Relaxed structures from a DFT study of these cases:
- In on Si's site with added H near the interface of HfO2/SiO2 on Si0.75Ge0.25(001) strained to Si
- In on Si's site near the interface of HfO2/SiO2 on Si0.75Ge0.25(001) strained to Si

They can include metastable forms and reference structures, such as a clean host or a free molecule. Learned potentials proposed many of the starting structures, and made any amorphous part.

A periodic cell (Ge22H4Hf33InO130Si99, charge -1), relaxed in r2SCAN:
289
Lattice="10.8885 0 0 0 10.8885 0 1.0626 -0.3853 38.1647" pbc="T T T"
O 2.844 2.771 0.052
O 8.316 8.136 0.102
Si 4.048 3.869 0.218
Si 9.477 9.276 0.198
Si 1.599 1.753 0.326
Si 2.002 7.065 0.295
Si 4.075 9.391 0.274
Si 7.209 6.986 0.401
Si 7.507 1.806 0.484
Si 9.148 3.575 0.48
Ge 2.833 0.06 1.535
Si 0.247 8.146 1.492
Si 8.517 0.055 1.631
Si 5.679 2.78 1.591
Si 3.072 5.511 1.634
Ge 5.593 8.187 1.627
Ge 8.309 5.395 1.728
Ge 0.073 2.761 1.76
Si 4.303 1.385 2.925
Ge 1.563 4.216 2.996
Si 9.815 6.797 2.956
Si 1.523 9.527 2.963
Ge 7.026 9.619 2.969
Si 6.915 4.091 3.12
Si 4.338 6.81 3.105
Si 9.771 1.296 3.168
Ge 2.945 2.742 4.349
Ge 8.411 8.164 4.345
Si 5.62 0.056 4.364
Si 8.343 2.715 4.415
Si 0.206 5.516 4.43
Si 2.913 8.204 4.363
Si 0.262 -0.042 4.464
Si 5.652 5.469 4.502
Si 4.288 9.565 5.748
Si 1.601 1.373 5.786
Si 6.983 1.372 5.756
Si 4.263 4.111 5.787
Si 9.728 4.101 5.76
Si 7.044 6.825 5.805
Si 1.57 6.86 5.757
Si 9.748 9.524 5.776
Ge 8.366 0.006 7.144
Si 0.212 2.738 7.122
Ge 5.617 2.722 7.148
Si 5.66 8.202 7.123
Si 2.972 0.05 7.159
Ge 2.909 5.489 7.167
Si 8.409 5.474 7.163
Ge 11.075 8.153 7.178
Si 9.771 1.38 8.511
Si 1.52 4.104 8.528
Ge 7.007 4.125 8.544
Si 4.327 6.855 8.523
Si 7.006 9.513 8.538
Ge 1.581 9.577 8.547
Si 4.295 1.373 8.587
Si 9.72 6.798 8.6
Si 5.703 0.004 9.904
Si 11.054 0.01 9.925
Ge 8.387 2.694 9.926
Si 2.927 2.807 9.875
Si 5.627 5.501 9.913
Si 8.361 8.182 9.949
Si 11.09 5.45 9.955
Ge 2.968 8.185 9.967
Si 1.575 1.401 11.156
Si 7.057 1.285 11.311
Si 9.7 4.112 11.297
Si 4.247 4.188 11.262
Si 1.534 6.835 11.341
Si 6.987 6.823 11.299
Si 4.38 9.576 11.302
Si 9.714 9.53 11.367
Ge 2.969 0.105 12.555
Ge 11.061 2.66 12.561
Si 2.96 5.548 12.656
Ge 8.357 5.494 12.722
Si 11.089 8.188 12.728
Si 8.345 -0.026 12.759
In 5.663 2.754 12.829
Ge 5.681 8.186 12.758
Ge 1.61 4.059 13.876
Si 1.645 9.599 13.904
Si 9.741 1.322 14.064
Si 9.755 6.84 14.122
Si 4.223 1.228 14.237
Si 4.237 6.865 14.173
Si 7.103 4.21 14.306
Ge 7.039 9.547 14.336
Si 0.506 0.179 15.321
Si 2.586 2.454 15.282
Si 10.994 5.21 15.254
Si 8.793 3.015 15.378
Si 3.241 8.695 15.362
Si 5.884 5.82 15.495
Si 5.032 10.311 15.475
Si 8.255 7.885 15.644
O 1.409 1.449 15.835
O 9.976 4.057 15.901
O 6.977 6.933 15.999
H 0.886 5.852 16.337
O 3.033 3.308 16.601
O 8.241 2.207 16.703
O 11.172 10.209 16.719
O 2.444 8.581 16.84
O 5.119 5.429 16.895
H 5.298 10.668 16.901
O 8.928 8.118 17.143
Si 1.271 9.338 17.681
Si 2.595 3.387 18.144
O 6.483 3.552 18.069
Si 7.873 2.728 18.18
O 10.032 5.922 18.168
O 1.076 3.985 18.294
Si 5.318 4.656 18.279
Si 9.79 7.513 18.374
O 11.221 8.26 18.451
O 9.22 3.487 18.723
O 2.695 1.913 18.783
O 3.836 4.22 18.814
Si 10.503 4.508 18.82
O 1.983 10.261 18.818
O 7.459 1.508 19.141
O 5.951 5.574 19.466
Si 2.067 0.742 19.673
O 8.992 7.728 19.812
O 0.559 1.248 20.044
O 6.662 10.072 20.15
Si 7.528 0.547 20.416
O 10.722 4.778 20.399
O 9.118 0.242 20.625
O 2.913 0.549 21.041
Si 6.375 5.179 20.973
Si 10.391 1.02 21.214
O 7.818 4.529 21.274
Si 9.186 7.98 21.399
Hf 5.992 8.788 21.461
O 5.274 4.144 21.604
O 6.364 6.649 21.688
O 7.064 1.21 21.811
O 3.24 5.747 21.83
O 10.346 8.95 21.775
Hf 9.713 4.457 21.985
O 10.035 2.408 22.06
O 4.143 8.221 22.065
O 7.839 8.557 22.224
O 2.837 3.13 22.328
O 9.318 6.575 22.265
O 1.541 7.69 22.317
Si 3.876 4.352 22.351
O 11.053 0.275 22.499
Si 3.003 7.173 22.537
O 5.392 10.26 22.736
Hf 3.133 1.02 22.939
O 11.282 4.803 23.316
Hf 0.686 9.227 23.292
Hf 7.569 6.618 23.496
O 2.58 9.944 23.459
Hf 6.569 0.837 23.691
O 4.89 1.94 23.741
O 1.586 1.803 23.904
O 3.829 4.583 24.012
O 6.458 4.989 23.987
Hf 10.429 1.531 24.112
O 8.849 4.853 24.126
O 8.402 1.97 24.168
O 3.333 7.189 24.213
O 5.869 7.595 24.22
Hf 1.836 3.816 24.336
Hf 4.435 9.176 24.283
O 11.452 7.819 24.827
Hf 10.418 6.024 24.892
O 10.623 10.593 24.895
O 8.715 7.442 24.953
Hf 5.028 5.905 25.149
O 6.214 10.132 25.051
O 3.711 0.322 25.226
Hf 7.496 3.592 25.174
O 10.99 3.057 25.422
O 1.367 5.468 25.632
O 6.571 1.657 25.704
Hf 4.531 2.182 25.875
O 2.708 2.998 26.064
O 5.578 3.995 26.099
Hf 2.147 7.304 26.171
O 3.706 8.758 26.191
O 6.689 6.256 26.49
O 3.748 6.007 26.672
O 8.594 9.757 26.685
O 9.779 5.984 26.77
Hf 6.81 -0.256 26.913
Hf 8.287 7.572 26.944
Hf 10.513 10.407 26.948
O 1.447 0.76 27.009
O 1.272 9.107 27.03
O 7.987 3.743 27.068
Hf 3.013 10.459 27.063
O 9.916 1.438 27.197
Hf 0.93 2.7 27.316
O 4.684 0.879 27.514
O 6.481 8.806 27.715
Hf 6.5 4.9 28.054
O 1.937 6.892 28.233
O 9.963 7.933 28.181
O 7.258 1.119 28.35
O 10.381 3.9 28.359
Hf 8.868 2.482 28.537
O 2.23 3.779 28.479
O 4.893 3.659 28.622
Hf 3.37 5.458 28.655
O 8.014 6.157 28.71
Hf 9.946 5.84 28.909
O 5.214 6.376 29.009
O 2.762 9.707 29.028
O 10.61 10.321 29.033
Hf 0.824 8.498 29.137
Hf 5.588 1.866 29.362
O 0.915 1.853 29.504
Hf 5.753 8.316 29.546
O 7.29 3.454 29.562
O 5.402 10.474 29.821
O 3.717 1.493 30.05
O 11.06 6.921 30.271
O 9.27 1.868 30.431
Hf 2.347 2.955 30.358
O 2.893 5.098 30.54
O 7.371 8.189 30.52
Hf 10.89 0.476 30.743
Hf 3.598 10.35 30.68
O 9.527 4.654 30.888
O 4.39 8.456 31.043
O 0.907 9.346 31.045
O 5.838 2.492 31.392
Hf 7.918 3.23 31.553
O 1.936 0.84 31.755
O 1.041 3.67 31.807
Si 10.563 4.488 32.108
Si 7.699 8.387 32.09
O 3.488 3.363 32.227
O 7.059 4.917 32.218
Hf 11.153 7.853 32.301
O 9.868 0.079 32.431
O 2.379 7.196 32.413
O 9.159 7.824 32.352
O 7.451 9.935 32.459
Hf 2.499 5.167 32.618
Si 4.82 2.585 32.668
O 7.79 1.687 32.775
O 11.221 5.796 32.776
O 6.486 7.576 32.904
O 3.198 9.821 32.854
O 4.251 1.097 33.029
Si 8.394 0.229 33.075
Si 2.736 0.46 33.145
O 4.71 5.927 33.09
Hf 4.04 7.934 33.117
O 9.735 3.571 33.201
Si 6.36 5.922 33.239
O 5.433 3.305 33.995
O 11.182 8.713 34.082
O 1.911 0.766 34.459
O 2.428 5.177 34.575
O 7.172 5.823 34.648
O 8.244 0.047 34.695
Si 9.962 3.42 34.868
O 3.4 7.589 34.966
O 11.493 2.872 35.189
O 8.768 2.49 35.394
O 9.623 4.901 35.401
O 9.244 7.457 35.377
O 3.473 2.533 35.458
Si 5.101 2.787 35.527
Si 10.742 8.128 35.516
Si 1.942 1.952 35.58
Si 8.476 6.048 35.61
Si 2.423 6.428 35.6
Si 7.789 1.222 35.709
O 6.176 1.549 35.654
O 11.802 6.957 35.861
O 5.437 3.788 36.766
O 10.809 9.203 36.757
O 1.849 1.265 37.038
O 2.832 5.858 37.064
O 7.864 5.974 37.107
O 8.121 0.759 37.205
H 5.788 9.576 37.228
H 10.702 3.619 37.32
O 4.026 7.906 37.953

A periodic cell (Ge22H4Hf33InO130Si99, net moment 1 μB), relaxed in r2SCAN:
289
Lattice="10.8885 0 0 0 10.8885 0 1.0626 -0.3853 38.1647" pbc="T T T"
O 2.841 2.773 0.073
O 8.313 8.14 0.121
Si 4.047 3.871 0.21
Si 9.476 9.277 0.189
Si 1.595 1.755 0.32
Si 2.001 7.064 0.283
Si 4.074 9.394 0.268
Si 7.207 6.985 0.394
Si 7.506 1.807 0.474
Si 9.148 3.578 0.474
Ge 2.831 0.062 1.531
Si 0.247 8.146 1.485
Si 8.518 0.058 1.625
Si 5.68 2.782 1.587
Si 3.071 5.513 1.63
Ge 5.591 8.187 1.623
Ge 8.307 5.394 1.725
Ge 0.069 2.761 1.76
Si 4.302 1.387 2.917
Si 9.814 6.798 2.945
Ge 1.561 4.219 2.987
Si 1.52 9.527 2.955
Ge 7.024 9.622 2.958
Si 6.913 4.093 3.116
Si 4.335 6.812 3.099
Si 9.767 1.298 3.165
Ge 2.942 2.744 4.344
Ge 8.409 8.167 4.337
Si 5.618 0.057 4.359
Si 8.341 2.718 4.413
Si 0.203 5.517 4.426
Si 2.91 8.207 4.357
Si 0.261 -0.041 4.458
Si 5.65 5.472 4.497
Si 6.981 1.373 5.748
Si 1.568 6.861 5.748
Si 4.285 9.566 5.739
Si 1.597 1.373 5.779
Si 4.261 4.112 5.778
Si 9.727 4.104 5.755
Si 7.045 6.828 5.796
Si 9.746 9.524 5.767
Ge 8.362 0.006 7.142
Si 0.21 2.74 7.119
Ge 5.615 2.723 7.146
Si 5.659 8.204 7.117
Si 2.968 0.049 7.154
Ge 2.905 5.488 7.165
Si 8.41 5.479 7.158
Ge 11.072 8.155 7.178
Si 9.768 1.379 8.502
Si 1.518 4.105 8.523
Ge 7.005 4.13 8.531
Si 4.324 6.858 8.511
Si 7.005 9.511 8.532
Ge 1.576 9.579 8.541
Si 4.29 1.373 8.577
Si 9.719 6.801 8.597
Si 5.692 -0.001 9.902
Si 11.051 0.016 9.932
Ge 8.384 2.702 9.933
Si 2.923 2.802 9.873
Si 5.631 5.51 9.915
Si 11.089 5.449 9.956
Ge 2.968 8.185 9.97
Si 8.357 8.185 9.951
Si 1.575 1.4 11.16
Si 4.25 4.187 11.242
Si 7.058 1.276 11.291
Si 9.701 4.116 11.301
Si 1.541 6.828 11.334
Si 6.989 6.828 11.303
Si 4.378 9.571 11.304
Si 9.707 9.537 11.361
Ge 2.964 0.1 12.566
Ge 11.06 2.66 12.57
Si 2.971 5.537 12.678
Ge 8.358 5.498 12.734
Si 11.09 8.187 12.734
Si 8.334 -0.02 12.788
In 5.666 2.755 12.843
Ge 5.683 8.188 12.769
Ge 1.6 4.063 13.883
Si 1.641 9.593 13.907
Si 9.744 1.326 14.071
Si 9.756 6.846 14.127
Si 4.224 1.225 14.238
Si 4.237 6.873 14.181
Si 7.101 4.213 14.307
Ge 7.03 9.546 14.352
Si 0.506 0.172 15.334
Si 2.586 2.462 15.295
Si 10.992 5.218 15.27
Si 8.789 3.012 15.395
Si 3.232 8.697 15.38
Si 5.879 5.821 15.515
Si 5.026 10.317 15.495
Si 8.26 7.886 15.664
O 1.419 1.439 15.824
O 9.97 4.062 15.89
O 6.986 6.926 15.993
H 0.89 5.857 16.349
O 3.028 3.314 16.607
O 8.235 2.204 16.708
O 11.171 10.202 16.721
O 2.436 8.577 16.846
O 5.111 5.436 16.903
H 5.297 10.676 16.917
O 8.932 8.12 17.149
Si 1.268 9.338 17.701
O 6.479 3.558 18.047
Si 7.866 2.73 18.192
Si 2.588 3.389 18.158
O 10.031 5.922 18.162
O 1.07 3.989 18.288
Si 5.317 4.657 18.293
Si 9.786 7.509 18.392
O 11.218 8.257 18.456
O 9.218 3.491 18.714
O 2.688 1.91 18.778
O 3.833 4.221 18.816
Si 10.499 4.511 18.834
O 1.985 10.267 18.817
O 7.441 1.512 19.143
O 5.957 5.574 19.467
Si 2.066 0.745 19.687
O 8.982 7.726 19.814
O 11.445 1.248 20.044
O 6.656 10.072 20.148
Si 7.521 0.547 20.421
O 10.72 4.783 20.404
O 9.115 0.25 20.609
O 2.917 0.55 21.044
Si 6.38 5.183 20.981
Si 10.384 1.022 21.215
O 7.821 4.526 21.263
Si 9.183 7.985 21.405
Hf 5.989 8.795 21.473
O 5.274 4.148 21.601
O 6.372 6.656 21.685
O 7.064 1.21 21.813
O 3.24 5.747 21.826
O 10.354 8.95 21.756
Hf 9.709 4.458 21.999
O 10.031 2.412 22.054
O 4.14 8.221 22.052
O 7.842 8.568 22.229
O 2.841 3.129 22.326
O 9.313 6.578 22.263
O 1.54 7.689 22.313
Si 3.877 4.354 22.352
O 11.039 0.274 22.499
Si 3.002 7.174 22.533
O 5.381 10.269 22.738
Hf 3.139 1.021 22.95
O 11.283 4.806 23.314
Hf 0.684 9.225 23.289
Hf 7.569 6.627 23.504
O 2.575 9.944 23.456
Hf 6.569 0.839 23.698
O 4.893 1.948 23.746
O 1.583 1.802 23.898
O 3.828 4.587 24.011
O 6.459 4.995 23.983
Hf 10.426 1.53 24.116
O 8.85 4.855 24.12
O 8.401 1.973 24.165
O 3.333 7.193 24.209
O 5.867 7.603 24.213
Hf 1.836 3.817 24.336
Hf 4.429 9.18 24.287
O 11.452 7.818 24.823
Hf 10.419 6.024 24.896
O 10.623 10.592 24.893
O 8.72 7.445 24.955
Hf 5.027 5.909 25.145
O 6.211 10.134 25.052
O 3.708 0.325 25.219
Hf 7.494 3.595 25.173
O 10.989 3.06 25.419
O 1.368 5.468 25.632
O 6.572 1.659 25.707
Hf 4.532 2.187 25.88
O 2.707 2.999 26.062
O 5.577 3.998 26.093
Hf 2.146 7.305 26.169
O 3.705 8.76 26.191
O 6.69 6.257 26.484
O 3.748 6.01 26.669
O 8.592 9.757 26.685
O 9.779 5.982 26.771
Hf 6.808 -0.259 26.916
Hf 8.286 7.574 26.946
Hf 10.511 10.407 26.947
O 1.444 0.762 27.007
O 1.269 9.107 27.028
O 7.986 3.743 27.066
Hf 3.009 10.461 27.062
O 9.913 1.439 27.191
Hf 0.928 2.701 27.314
O 4.681 0.877 27.512
O 6.482 8.8 27.714
Hf 6.498 4.901 28.05
O 1.934 6.891 28.231
O 9.961 7.931 28.182
O 7.256 1.117 28.35
O 10.379 3.898 28.36
Hf 8.865 2.481 28.534
O 2.228 3.777 28.478
O 4.892 3.654 28.613
Hf 3.367 5.457 28.65
O 8.011 6.156 28.709
Hf 9.944 5.839 28.908
O 5.212 6.373 29.007
O 2.759 9.706 29.024
O 10.608 10.32 29.031
Hf 0.822 8.498 29.134
Hf 5.586 1.865 29.358
O 0.913 1.852 29.504
Hf 5.753 8.312 29.544
O 7.287 3.453 29.56
O 5.398 10.467 29.816
O 3.717 1.491 30.053
O 11.057 6.922 30.272
O 9.266 1.867 30.43
Hf 2.346 2.953 30.355
O 2.894 5.097 30.538
O 7.371 8.189 30.52
Hf 10.887 0.475 30.74
Hf 3.595 10.346 30.674
O 9.524 4.652 30.89
O 4.389 8.453 31.043
O 0.907 9.346 31.042
O 5.839 2.488 31.392
Hf 7.916 3.228 31.547
O 1.935 0.84 31.757
O 1.041 3.672 31.806
Si 10.562 4.488 32.107
Si 7.697 8.389 32.09
O 3.487 3.363 32.227
O 7.06 4.915 32.221
Hf 11.15 7.851 32.292
O 9.867 0.077 32.431
O 2.378 7.196 32.413
O 9.157 7.828 32.359
O 7.447 9.937 32.461
Hf 2.498 5.167 32.611
Si 4.819 2.584 32.665
O 7.791 1.691 32.783
O 11.219 5.796 32.777
O 6.484 7.576 32.905
O 3.2 9.821 32.855
O 4.25 1.1 33.04
Si 8.393 0.23 33.071
Si 2.736 0.459 33.143
O 4.709 5.926 33.092
Hf 4.04 7.934 33.11
O 9.739 3.57 33.205
Si 6.359 5.922 33.236
O 5.431 3.305 33.996
O 11.188 8.708 34.082
O 1.912 0.765 34.462
O 2.422 5.173 34.574
O 7.172 5.823 34.65
O 8.246 0.046 34.696
Si 9.963 3.419 34.866
O 3.401 7.589 34.969
O 11.491 2.87 35.202
O 8.772 2.491 35.408
O 9.624 4.898 35.409
O 9.247 7.455 35.389
O 3.473 2.531 35.475
Si 5.1 2.786 35.522
Si 10.746 8.124 35.511
Si 1.941 1.951 35.576
Si 8.476 6.046 35.603
Si 2.424 6.427 35.591
Si 7.79 1.222 35.703
O 6.178 1.552 35.664
O 11.806 6.96 35.879
O 5.435 3.788 36.768
O 10.806 9.204 36.757
O 1.846 1.265 37.042
O 2.837 5.854 37.061
O 7.864 5.973 37.107
O 8.118 0.755 37.206
H 5.791 9.581 37.227
H 10.715 3.634 37.325
O 4.024 7.909 37.959

A periodic cell (Ge22H4Hf33InO130Si99, charge +1), relaxed in r2SCAN:
289
Lattice="10.8885 0 0 0 10.8885 0 1.0626 -0.3853 38.1647" pbc="T T T"
O 2.843 2.778 0.093
O 8.316 8.144 0.143
Si 4.05 3.875 0.199
Si 9.479 9.28 0.177
Si 1.595 1.759 0.31
Si 2.005 7.064 0.268
Si 4.08 9.399 0.255
Si 7.211 6.985 0.383
Si 7.51 1.81 0.459
Si 9.155 3.581 0.463
Ge 2.835 0.065 1.528
Si 0.252 8.15 1.478
Si 8.521 0.063 1.619
Si 5.685 2.786 1.581
Si 3.073 5.517 1.625
Ge 5.594 8.19 1.619
Ge 8.312 5.392 1.723
Ge 0.069 2.764 1.76
Si 4.305 1.39 2.905
Si 9.819 6.8 2.931
Si 1.522 9.53 2.946
Ge 7.026 9.626 2.946
Ge 1.563 4.223 2.976
Si 6.914 4.095 3.11
Si 4.337 6.816 3.091
Si 9.766 1.302 3.16
Ge 2.944 2.745 4.343
Ge 8.412 8.169 4.332
Si 5.62 0.059 4.357
Si 8.342 2.722 4.413
Si 0.201 5.518 4.423
Si 2.911 8.21 4.354
Si 0.263 -0.039 4.454
Si 5.651 5.476 4.494
Si 6.983 1.373 5.742
Si 1.569 6.861 5.738
Si 4.285 9.567 5.732
Si 1.597 1.374 5.773
Si 4.263 4.114 5.771
Si 9.728 4.106 5.75
Si 7.048 6.831 5.787
Si 9.749 9.524 5.758
Ge 8.363 0.005 7.144
Si 0.211 2.742 7.119
Ge 5.617 2.725 7.148
Si 5.661 8.206 7.114
Si 2.969 0.049 7.152
Ge 2.905 5.487 7.166
Si 8.412 5.482 7.157
Ge 11.072 8.155 7.18
Si 9.77 1.377 8.496
Si 1.518 4.105 8.52
Ge 7.008 4.132 8.525
Si 4.325 6.859 8.502
Si 7.007 9.508 8.528
Ge 1.576 9.578 8.536
Si 4.29 1.372 8.571
Si 9.72 6.802 8.594
Si 5.689 -0.005 9.903
Si 11.051 0.016 9.939
Ge 8.384 2.701 9.941
Si 2.922 2.799 9.875
Si 5.633 5.513 9.921
Si 11.089 5.447 9.959
Ge 2.969 8.182 9.974
Si 8.357 8.184 9.955
Si 1.577 1.397 11.162
Si 4.251 4.185 11.234
Si 7.058 1.268 11.284
Si 9.702 4.115 11.302
Si 1.545 6.822 11.331
Si 6.992 6.828 11.306
Si 4.379 9.564 11.304
Si 9.705 9.538 11.359
Ge 2.96 0.094 12.576
Ge 11.062 2.657 12.581
Si 2.976 5.529 12.693
Ge 8.359 5.496 12.748
Si 11.09 8.182 12.739
Si 8.329 -0.02 12.805
Ge 5.685 8.187 12.779
In 5.67 2.756 12.851
Ge 1.595 4.064 13.889
Si 1.639 9.584 13.909
Si 9.746 1.322 14.076
Si 9.759 6.845 14.132
Si 4.228 1.222 14.236
Si 4.237 6.875 14.185
Si 7.1 4.209 14.312
Ge 7.027 9.543 14.361
Si 0.506 0.161 15.346
Si 2.585 2.465 15.307
Si 10.994 5.218 15.288
Si 8.788 3.002 15.412
Si 3.228 8.695 15.395
Si 5.875 5.818 15.532
Si 5.024 10.321 15.507
Si 8.266 7.882 15.681
O 1.426 1.427 15.815
O 9.967 4.059 15.883
O 6.992 6.918 15.987
H 0.896 5.855 16.361
O 3.025 3.314 16.61
O 8.236 2.19 16.713
O 11.173 10.189 16.723
O 2.433 8.57 16.849
O 5.101 5.441 16.909
H 5.304 10.685 16.924
O 8.938 8.115 17.154
Si 1.268 9.331 17.719
O 6.482 3.563 18.015
Si 7.86 2.726 18.201
Si 2.585 3.384 18.17
O 10.031 5.913 18.152
O 1.067 3.985 18.285
Si 5.319 4.654 18.301
Si 9.787 7.497 18.407
O 11.22 8.244 18.459
O 9.218 3.486 18.703
O 2.688 1.9 18.77
O 3.835 4.215 18.816
Si 10.498 4.507 18.846
O 1.989 10.265 18.819
O 7.416 1.52 19.15
O 5.966 5.566 19.466
Si 2.07 0.743 19.699
O 8.979 7.716 19.816
O 0.56 1.246 20.044
O 6.654 10.068 20.145
Si 7.518 0.542 20.425
O 10.718 4.784 20.407
O 9.117 0.256 20.584
O 2.925 0.546 21.045
Si 6.386 5.182 20.988
Si 10.38 1.022 21.213
O 7.826 4.519 21.255
Si 9.184 7.984 21.41
Hf 5.989 8.798 21.483
O 5.277 4.148 21.6
O 6.381 6.657 21.682
O 10.361 8.947 21.739
O 7.072 1.2 21.819
O 3.242 5.744 21.823
O 10.029 2.412 22.048
Hf 9.707 4.456 22.011
O 4.14 8.217 22.039
O 7.847 8.573 22.232
O 2.847 3.124 22.324
O 9.313 6.577 22.264
O 1.541 7.686 22.308
Si 3.879 4.352 22.354
O 11.027 0.269 22.497
Si 3.004 7.172 22.529
O 5.375 10.273 22.742
Hf 3.146 1.019 22.958
O 11.286 4.805 23.313
Hf 0.685 9.221 23.285
Hf 7.571 6.633 23.511
O 2.574 9.941 23.454
Hf 6.571 0.837 23.706
O 4.898 1.951 23.75
O 1.582 1.8 23.893
O 3.83 4.587 24.011
O 6.461 4.998 23.98
Hf 10.427 1.526 24.118
O 8.852 4.854 24.117
O 8.402 1.974 24.165
O 3.336 7.195 24.205
O 5.867 7.608 24.207
Hf 1.838 3.815 24.336
Hf 4.426 9.182 24.292
O 11.455 7.816 24.819
Hf 10.422 6.023 24.898
O 10.625 10.589 24.893
O 8.725 7.446 24.957
Hf 5.028 5.91 25.143
O 6.21 10.133 25.055
O 3.707 0.326 25.215
Hf 7.494 3.595 25.173
O 10.991 3.06 25.417
O 1.371 5.466 25.632
O 6.575 1.658 25.712
Hf 4.534 2.189 25.884
O 2.708 2.997 26.06
O 5.579 3.999 26.09
Hf 2.146 7.304 26.168
O 3.705 8.76 26.192
O 6.692 6.257 26.48
O 3.75 6.011 26.668
O 8.592 9.757 26.685
O 9.781 5.979 26.772
Hf 6.808 -0.262 26.92
Hf 8.287 7.574 26.948
Hf 10.51 10.407 26.945
O 1.444 0.762 27.007
O 1.268 9.106 27.026
O 7.987 3.742 27.066
Hf 3.008 10.462 27.06
O 9.913 1.439 27.189
Hf 0.927 2.701 27.312
O 4.68 0.875 27.512
O 6.486 8.795 27.715
Hf 6.498 4.901 28.048
O 1.932 6.888 28.23
O 9.962 7.929 28.182
O 7.256 1.115 28.353
O 10.379 3.896 28.362
Hf 8.865 2.479 28.531
O 2.229 3.775 28.478
O 4.892 3.649 28.609
Hf 3.366 5.457 28.647
O 8.011 6.155 28.708
Hf 9.944 5.838 28.906
O 5.212 6.37 29.006
O 2.758 9.703 29.02
O 10.608 10.319 29.031
Hf 0.823 8.497 29.13
Hf 5.586 1.864 29.354
O 0.913 1.85 29.506
Hf 5.756 8.308 29.542
O 7.285 3.452 29.559
O 5.395 10.46 29.811
O 3.719 1.488 30.057
O 11.056 6.922 30.274
O 9.264 1.865 30.432
Hf 2.347 2.95 30.352
O 2.895 5.097 30.537
O 7.373 8.187 30.522
Hf 10.887 0.474 30.737
Hf 3.593 10.342 30.67
O 9.522 4.65 30.893
O 4.39 8.448 31.045
O 0.913 9.346 31.041
O 5.842 2.483 31.392
Hf 7.916 3.225 31.542
O 1.937 0.84 31.759
O 1.043 3.673 31.806
Si 10.564 4.488 32.106
Si 7.697 8.391 32.09
O 3.489 3.363 32.227
O 7.063 4.912 32.224
Hf 11.149 7.85 32.281
O 9.869 0.075 32.432
O 2.378 7.196 32.415
O 9.157 7.832 32.367
O 7.444 9.939 32.461
Hf 2.499 5.168 32.602
Si 4.821 2.583 32.661
O 7.795 1.694 32.794
O 11.219 5.796 32.779
O 6.486 7.576 32.907
O 3.206 9.822 32.858
Si 8.395 0.23 33.067
Si 2.74 0.459 33.142
O 4.252 1.105 33.054
O 4.71 5.925 33.093
Hf 4.043 7.934 33.102
O 9.745 3.569 33.209
Si 6.36 5.923 33.232
O 5.432 3.308 33.994
O 11.198 8.703 34.081
O 1.916 0.765 34.464
O 2.419 5.169 34.573
O 8.25 0.043 34.696
O 7.172 5.823 34.65
Si 9.966 3.419 34.861
O 3.405 7.589 34.972
O 11.493 2.872 35.213
O 8.78 2.491 35.421
O 9.627 4.896 35.416
O 9.252 7.455 35.398
O 3.477 2.533 35.489
Si 5.103 2.786 35.512
Si 10.753 8.12 35.503
Si 1.944 1.954 35.569
Si 8.479 6.045 35.594
Si 2.427 6.426 35.58
Si 7.793 1.223 35.693
O 6.182 1.556 35.67
O 11.813 6.962 35.895
O 5.436 3.788 36.767
O 10.805 9.205 36.753
O 1.847 1.269 37.043
O 2.844 5.85 37.056
O 7.867 5.974 37.105
O 8.115 0.751 37.203
H 5.796 9.588 37.217
H 10.736 3.654 37.327
O 4.03 7.912 37.962
